Relaxed surfaces of Y2Cu2O5 (Pna21)

Miller indices refer to the conventional cell with roughly a = 10.8 Å, b = 3.5 Å, c = 12.5 Å. A slab's termination, or an adsorbate's site, needn't be the most stable one. Unless it was free, the lattice is the bulk crystal's, which may come from another functional.

A (001) slab (16 Cu, 40 O and 16 Y atoms), relaxed in r2SCAN with the first 28 atoms held:
72
Lattice="7.0111 0 0 0 10.8055 0 0 0 27.7519" pbc="T T F"
Y 0.774 0.464 11.832
Y 4.279 0.464 11.832
Y 0.979 5.866 11.832
Y 4.484 5.866 11.832
O 2.724 4.619 12.661
O 6.23 4.619 12.661
O 2.534 10.021 12.661
O 6.039 10.021 12.661
Cu 2.3 2.832 13.233
Cu 5.806 2.832 13.233
Cu 2.958 8.235 13.233
Cu 6.464 8.235 13.233
O 1.217 1.348 13.876
O 4.723 1.348 13.876
O 0.536 6.751 13.876
O 4.041 6.751 13.876
Cu 2.944 5.277 14.523
Cu 6.449 5.277 14.523
Cu 2.314 10.68 14.523
Cu 5.82 10.68 14.523
O 2.513 3.492 15.1
O 6.019 3.492 15.1
O 2.745 8.895 15.1
O 6.251 8.895 15.1
Y 0.771 2.241 15.917
Y 4.277 2.241 15.917
Y 0.982 7.643 15.917
Y 4.487 7.643 15.917
O 6.135 4.492 7.829
O 6.134 9.895 7.829
Cu 0.373 0.227 8.551
Cu 4.882 0.224 8.555
Cu 0.377 5.627 8.555
Cu 4.886 5.63 8.551
O 0.924 1.884 9.001
O 4.291 1.869 9.009
O 0.968 7.272 9.009
O 4.334 7.286 9.001
Y 6.118 3.05 9.574
Y 6.151 8.453 9.574
Y 2.615 3.047 9.745
Y 2.643 8.45 9.745
O 0.902 4.518 10.028
O 4.345 4.523 10.023
O 0.913 9.926 10.023
O 4.356 9.92 10.028
O 2.553 1.894 11.548
O 6.056 1.898 11.515
O 2.705 7.297 11.548
O 6.214 7.3 11.515
O 2.546 0.808 16.241
O 6.055 0.811 16.209
O 2.712 6.21 16.241
O 6.215 6.214 16.209
O 0.847 3.581 17.727
O 4.416 3.577 17.73
O 0.842 8.979 17.73
O 4.412 8.984 17.727
Y 6.148 5.055 18.01
Y 6.122 10.457 18.01
Y 2.644 5.05 18.181
Y 2.614 10.453 18.181
O 0.787 0.823 18.754
O 4.431 0.811 18.758
O 0.827 6.214 18.758
O 4.472 6.226 18.754
Cu 1.374 2.471 19.199
Cu 3.878 2.469 19.202
Cu 1.381 7.872 19.202
Cu 3.884 7.874 19.199
O 2.627 3.606 19.923
O 2.631 9.009 19.923

A (110) slab (32 Cu, 80 O and 32 Y atoms), relaxed in r2SCAN:
144
Lattice="11.3599 0 0 0 12.4519 0 0 0 29.3107" pbc="T T F"
O 3.248 1.984 7.828
Cu 4.696 3.346 8.21
O 4.525 5.215 8.226
Y 4.56 0.317 8.282
O 5.919 1.947 8.422
O 5.219 10.543 8.565
O 0.123 0.342 8.811
Y 6.083 8.444 8.776
Y 1.434 2.038 8.946
Cu 6.19 5.012 9.043
O 7.145 6.712 9.184
Cu 0.886 11.089 9.176
Cu 3.448 9.928 9.265
O 2.763 11.797 9.3
Y 3.038 6.183 9.496
O 1.68 9.361 9.452
O 1.974 4.205 9.565
O 10.431 10.349 9.644
O 4.226 8.092 9.751
O 8.572 1.824 9.947
Y 9.69 12.404 9.955
O 10.963 2.987 10.132
Cu 9.182 3.53 10.112
Cu 0.307 4.839 10.209
O 7.422 4.185 10.297
Cu 6.175 11.073 10.291
O 5.216 0.264 10.419
O 9.852 5.226 10.36
Y 11.296 8.551 10.493
Y 6.498 2.127 10.553
O 1.078 6.604 10.622
O 6.706 9.224 10.659
O 2.126 1.849 11.043
Cu 3.111 3.564 11.016
Y 8.095 6.253 11.134
O 7.81 11.598 11.151
O 3.628 5.492 11.46
Cu 8.38 9.771 11.544
Y 3.273 12.426 11.451
O 9.315 8.059 11.601
O 4.701 3.025 11.911
O 10.368 0.292 12.033
Y 4.974 8.342 11.982
O 4.03 10.39 12.095
Y 0.187 2.175 12.217
Cu 5.238 4.85 12.356
O 6.191 6.557 12.416
O 0.468 9.156 12.554
Cu 11.136 11.035 12.589
Cu 2.298 9.75 12.707
O 1.594 11.594 12.725
O 7.189 1.827 12.814
Y 1.842 6.262 12.769
O 0.908 4.207 12.891
O 9.382 10.398 13.096
Y 8.384 0.019 13.191
O 3.108 8.03 13.207
Cu 8.005 3.546 13.327
O 8.69 5.417 13.321
O 4.114 0.322 13.549
O 9.833 2.963 13.504
Cu 10.509 4.839 13.477
Cu 5.092 11.056 13.585
Y 10.044 8.328 13.764
O 6.253 4.197 13.88
Y 5.287 2.149 13.971
O 11.332 6.55 14.029
O 5.646 9.181 13.991
O 1.026 1.83 14.309
Cu 1.977 3.554 14.381
Y 6.973 6.246 14.538
O 6.671 11.637 14.514
Y 2.225 0.02 14.77
O 2.528 5.411 14.794
Cu 7.221 9.78 14.927
O 8.172 8.056 14.999
O 9.226 0.324 15.279
O 3.552 2.955 15.316
Y 3.911 8.375 15.337
O 2.945 10.423 15.427
Y 10.514 2.102 15.543
Cu 4.106 4.83 15.722
O 5.084 6.548 15.759
O 10.725 9.189 15.804
Cu 10.049 11.064 15.831
Cu 1.193 9.772 15.981
O 0.508 11.643 15.987
O 6.09 1.804 16.101
Y 0.814 6.245 16.117
O 11.176 4.172 16.211
O 8.29 10.433 16.417
Y 7.356 0.036 16.539
O 2.009 8.053 16.493
Cu 6.9 3.524 16.601
O 7.604 5.368 16.582
Cu 9.422 4.809 16.719
O 8.73 2.93 16.754
O 3.007 0.331 16.892
Cu 3.96 11.075 16.952
Y 9.012 8.401 17.09
O 5.168 4.164 17.213
Y 4.224 2.116 17.326
O 10.19 6.518 17.274
O 4.497 9.251 17.397
O 11.243 1.833 17.707
Cu 0.818 3.545 17.764
O 5.57 11.718 17.848
Y 5.926 6.2 17.856
Y 1.103 0.027 18.174
O 1.388 5.372 18.157
O 7.072 8.075 18.264
Cu 6.087 9.79 18.291
O 2.492 2.998 18.649
O 8.12 0.378 18.686
Y 9.263 2.325 18.815
Y 2.7 8.353 18.754
O 3.982 6.49 18.889
O 10.706 11.452 18.947
Cu 3.022 4.847 19.017
O 1.776 10.41 19.011
Cu 8.891 11.065 19.098
O 9.595 9.213 19.175
Cu 0.016 9.755 19.196
Y 10.868 6.178 19.353
O 0.626 8.05 19.361
O 4.972 1.866 19.556
O 10.127 4.123 19.664
O 7.224 10.43 19.742
Y 6.16 12.409 19.812
O 7.519 3.135 19.856
Cu 5.75 3.702 20.042
O 6.435 5.571 20.008
O 2.053 0.486 20.123
Cu 8.312 4.862 20.131
Cu 3.008 11.238 20.264
Y 7.764 8.264 20.361
Y 3.115 2.218 20.532
O 9.075 6.568 20.497
O 3.979 4.317 20.743
O 3.279 8.172 20.886
Y 4.638 6.543 21.026
Cu 4.502 9.572 21.097
O 4.673 11.441 21.081
O 5.95 8.21 21.479

A (001) slab (8 Cu, 20 O and 8 Y atoms), relaxed in r2SCAN with the first 16 atoms held:
36
Lattice="3.5055 0 0 0 10.8055 0 0 0 26.261" pbc="T T F"
Cu 1.191 0.126 10.662
Cu 0.562 5.529 10.662
O 0.76 1.911 11.239
O 0.993 7.313 11.239
Y 2.524 3.162 12.056
Y 2.734 8.565 12.056
O 0.796 4.592 12.385
O 0.957 9.995 12.385
O 2.537 1.894 13.876
O 2.721 7.297 13.876
Y 0.774 0.464 14.197
Y 0.979 5.866 14.197
O 2.724 4.619 15.026
O 2.534 10.021 15.026
Cu 2.3 2.832 15.598
Cu 2.958 8.235 15.598
O 0.751 3.591 7.668
O 1.002 8.993 7.668
Y 2.493 4.833 8.08
Y 2.765 10.236 8.08
O 1.024 0.794 8.797
O 0.728 6.196 8.797
Cu 0.554 2.565 9.328
Cu 1.199 7.968 9.328
O 2.934 4.047 10.029
O 2.325 9.45 10.029
O 1.18 1.342 16.227
O 0.572 6.744 16.227
Cu 2.945 5.268 16.932
Cu 2.313 10.67 16.932
O 2.476 3.495 17.463
O 2.782 8.897 17.463
Y 0.737 2.129 18.177
Y 1.016 7.532 18.177
O 2.5 0.889 18.592
O 2.758 6.292 18.592

A (101) slab (16 Cu, 40 O and 16 Y atoms), relaxed in r2SCAN with the first 33 atoms held:
72
Lattice="3.5055 0 0 0 16.4866 0 0 0 31.5399" pbc="T T F"
Cu 0.547 3.715 12.15
Cu 2.958 12.13 12.348
O 2.71 8.528 12.796
O 0.76 1.872 12.875
Y 2.527 6.325 13.021
O 2.534 13.732 13.322
O 2.97 4.202 13.693
Y 0.982 9.714 13.66
Y 0.774 15.176 13.722
O 2.745 11.152 14.07
Y 2.524 2.075 14.356
O 0.781 6.517 14.507
O 2.537 16.356 14.591
Cu 2.314 12.757 15.04
Cu 0.562 4.679 15.23
O 0.796 2.764 15.652
O 1.217 14.212 15.729
O 0.968 9.171 15.811
Cu 1.205 7.256 16.231
Cu 2.3 15.671 16.428
O 2.549 12.07 16.877
O 0.993 5.413 16.956
Y 2.732 9.866 17.102
O 2.724 0.787 17.403
Y 0.771 13.255 17.741
Y 0.979 2.231 17.802
O 2.288 7.743 17.773
O 2.513 14.693 18.151
Y 2.734 5.616 18.437
O 0.972 10.058 18.587
O 2.721 3.41 18.672
Cu 2.944 16.298 19.12
Cu 1.191 8.22 19.311
O 0.887 1.827 7.789
Cu 1.015 0.075 8.378
O 2.588 11.009 8.459
Y 2.664 2.728 8.814
O 2.654 4.977 8.791
Cu 2.595 9.273 8.795
O 0.896 14.72 8.955
Y 0.893 6.014 9.536
Y 0.842 11.953 9.496
O 2.34 0.646 9.694
O 2.653 7.68 9.72
O 0.948 2.993 10.427
Y 2.667 15.023 10.356
O 2.598 12.84 10.608
Cu 3.122 9.069 10.992
Cu 1.168 1.167 11.151
O 0.518 10.669 11.491
O 0.905 15.768 11.642
O 0.791 5.693 11.689
O 0.948 6.342 19.717
O 0.551 1.26 19.825
O 0.757 12.667 19.85
Cu 0.514 10.802 20.282
Cu 2.951 2.757 20.497
O 0.7 9.033 20.958
O 2.657 15.671 20.982
Y 2.518 13.445 21.217
O 2.559 4.409 21.269
O 2.873 11.261 21.731
Y 0.921 0.408 21.766
Y 0.819 5.822 21.942
O 2.67 1.727 22.236
O 2.563 6.974 22.593
Y 2.512 9.132 22.621
O 0.791 13.516 22.591
Cu 2.564 3.56 23.098
Cu 0.663 11.725 23.105
O 0.817 4.007 23.429
O 0.776 9.992 23.671

A (102) slab (16 Cu, 40 O and 16 Y atoms, net moment 2.4 μB), relaxed in r2SCAN with the first 29 atoms held:
72
Lattice="3.5055 0 0 0 24.9417 0 0 0 26.1109" pbc="T T F"
O 2.513 15.906 11.137
Y 0.771 14.414 11.22
Cu 2.944 17.741 11.528
Y 2.524 2.742 11.68
Cu 0.562 5.488 11.654
Y 2.732 11.002 11.725
O 0.536 19.341 11.703
Cu 1.205 8.25 11.756
Cu 2.958 20.948 11.887
Y 0.774 24.276 12.188
O 2.534 22.781 12.283
O 2.537 0.734 12.624
O 0.796 3.816 12.679
O 0.993 6.746 13.045
O 2.288 9.215 13.054
O 0.972 11.669 13.066
O 0.785 14.604 13.43
O 2.71 17.692 13.489
O 2.745 20.588 13.834
Y 0.982 19.095 13.917
Cu 2.314 22.422 14.225
Y 2.734 7.423 14.377
Cu 1.191 10.169 14.351
Y 2.527 15.683 14.422
O 1.217 24.022 14.4
Cu 0.547 12.932 14.453
Cu 2.3 0.688 14.584
Y 0.979 4.016 14.885
O 2.724 2.521 14.981
O 0.773 5.364 8.124
O 0.836 21.411 8.057
O 2.606 8.532 8.216
O 2.642 11.33 8.546
Y 0.865 9.835 8.569
Y 2.582 22.533 8.789
Y 2.52 6.479 8.941
Cu 2.201 13.033 8.939
O 1.353 14.681 8.97
Cu 0.653 3.911 9.189
Cu 2.16 16.278 9.265
Y 0.859 19.632 9.431
O 2.644 18.075 9.473
Cu 0.814 0.636 9.662
O 0.822 23.791 9.721
O 2.581 20.863 10.067
O 0.809 2.334 10.214
O 2.823 4.619 10.416
O 0.741 7.004 10.423
O 0.953 9.928 10.747
O 2.553 13.055 10.86
O 2.713 5.374 15.245
O 0.961 8.501 15.356
O 0.754 11.431 15.685
O 2.847 13.835 15.693
O 0.83 16.186 15.89
O 2.646 22.443 16.045
O 0.883 19.685 16.109
O 2.601 0.315 16.624
Cu 0.865 17.923 16.722
Y 0.873 23.63 16.695
Cu 3.089 2.114 16.84
Cu 0.687 14.583 16.882
O 0.38 3.728 17.126
Cu 3.061 5.388 17.168
Y 2.543 11.976 17.171
O 2.617 18.109 17.184
Y 2.638 20.667 17.302
Y 0.902 8.601 17.537
O 2.657 7.108 17.554
O 2.641 9.916 17.883
O 0.799 13.119 17.945
O 0.881 21.822 18.028
